Relaxed surfaces of GaSiS (R-3m)

Miller indices refer to the conventional cell with roughly a = 3.7 Å, c = 32.3 Å. A slab's termination, or an adsorbate's site, needn't be the most stable one. Unless it was free, the lattice is the bulk crystal's, which may come from another functional.

A (0001) slab (2 Ga, 2 S and 2 Si atoms), relaxed in r2SCAN+rVV10:
6
Lattice="3.7014 0 0 -1.8507 3.2055 0 0 0 21.5674" pbc="T T F"
S 0 0 6.968
Ga 1.851 1.069 7.974
Si 1.851 1.069 10.366
Si 0 2.137 11.201
Ga 0 2.137 13.593
S 0 0 14.599
